Relaxed structures: Au(111) on TiN(110) (rock salt structure)

The metal film is strained to fit the substrate, and the learned potential PET-MAD placed it. DFT then relaxed the substrate's upper half and the film's two nearest planes, with the rest of the film rigid.

The substrate's slab alone (36 N and 36 Ti atoms), relaxed in r2SCAN+rVV10:
72
Lattice="2.9876 4.2251 0 -11.9505 8.4503 0 0 0 27.9247" pbc="T T F"
N -4.482 4.226 5.5
N -1.494 4.226 5.5
N 1.493 4.226 5.5
N -10.457 8.451 5.5
N -7.469 8.451 5.5
N -4.482 8.451 5.5
Ti -1.494 2.112 5.639
Ti 1.494 2.112 5.639
Ti -7.469 6.337 5.639
Ti -4.482 6.337 5.639
Ti -1.494 6.337 5.639
Ti -7.469 10.562 5.639
N -2.988 2.112 6.949
N 0 2.112 6.949
Ti -2.988 4.225 6.859
Ti -0.001 4.225 6.859
Ti 2.987 4.225 6.859
N -8.963 6.338 6.949
N -5.975 6.338 6.949
N -2.988 6.338 6.949
Ti -8.964 8.45 6.859
Ti -5.976 8.45 6.859
Ti -2.989 8.45 6.859
N -8.963 10.563 6.949
Ti -1.494 2.113 8.447
Ti 1.494 2.113 8.447
N -4.481 4.225 8.447
N -1.494 4.225 8.447
N 1.494 4.225 8.447
Ti -7.469 6.338 8.447
Ti -4.481 6.338 8.447
Ti -1.494 6.338 8.447
N -10.457 8.45 8.447
N -7.469 8.45 8.447
N -4.481 8.45 8.447
Ti -7.469 10.563 8.447
N -2.988 2.112 9.946
N 0 2.112 9.946
N -8.963 6.338 9.946
N -5.975 6.338 9.946
N -2.988 6.338 9.946
N -8.963 10.563 9.946
Ti 0 0 9.973
Ti -5.975 4.225 9.973
Ti -2.987 4.225 9.973
Ti 0 4.225 9.973
Ti -8.963 8.45 9.973
Ti -5.975 8.45 9.973
Ti -1.494 2.112 11.542
Ti 1.493 2.112 11.542
N -4.482 4.225 11.46
N -1.494 4.225 11.46
N 1.494 4.225 11.46
Ti -7.469 6.337 11.542
Ti -4.482 6.337 11.542
Ti -1.494 6.337 11.542
N -10.457 8.45 11.46
N -7.469 8.45 11.46
N -4.482 8.45 11.46
Ti -7.469 10.562 11.542
Ti -2.988 4.224 12.769
Ti 0 4.224 12.769
Ti 2.987 4.224 12.769
Ti -8.963 8.45 12.769
Ti -5.976 8.45 12.769
Ti -2.988 8.45 12.769
N -2.988 2.112 12.902
N 0 2.112 12.902
N -8.963 6.337 12.902
N -5.975 6.337 12.902
N -2.988 6.337 12.902
N -8.963 10.563 12.902

The strained film alone (40 Au atoms), relaxed in r2SCAN+rVV10:
40
Lattice="2.9876 4.2251 0 -11.9505 8.4503 0 0 0 27.9247" pbc="T T F"
Au -1.08 2.06 15.302
Au 1.609 3.327 15.302
Au -3.47 3.75 15.302
Au -0.781 5.017 15.302
Au -5.86 5.44 15.302
Au -3.171 6.707 15.302
Au -8.25 7.13 15.302
Au -5.561 8.397 15.302
Au -10.64 8.82 15.302
Au -7.952 10.088 15.302
Au -0.397 0.49 17.609
Au -2.787 2.18 17.609
Au -0.098 3.448 17.609
Au -5.177 3.87 17.609
Au -2.488 5.138 17.609
Au -7.567 5.56 17.609
Au -4.878 6.828 17.609
Au -9.957 7.25 17.609
Au -7.268 8.518 17.609
Au -9.659 10.208 17.609
Au 0.59 1.885 19.891
Au -1.801 3.575 19.891
Au 0.888 4.842 19.891
Au -4.191 5.265 19.891
Au -1.502 6.533 19.891
Au -6.581 6.955 19.891
Au -3.892 8.223 19.891
Au -8.971 8.645 19.891
Au -6.282 9.913 19.891
Au -8.672 11.603 19.891
Au -1.103 2.026 22.259
Au 1.585 3.293 22.259
Au -3.494 3.716 22.259
Au -0.805 4.983 22.259
Au -5.884 5.406 22.259
Au -3.195 6.673 22.259
Au -8.274 7.096 22.259
Au -5.585 8.363 22.259
Au -10.664 8.786 22.259
Au -7.975 10.053 22.259
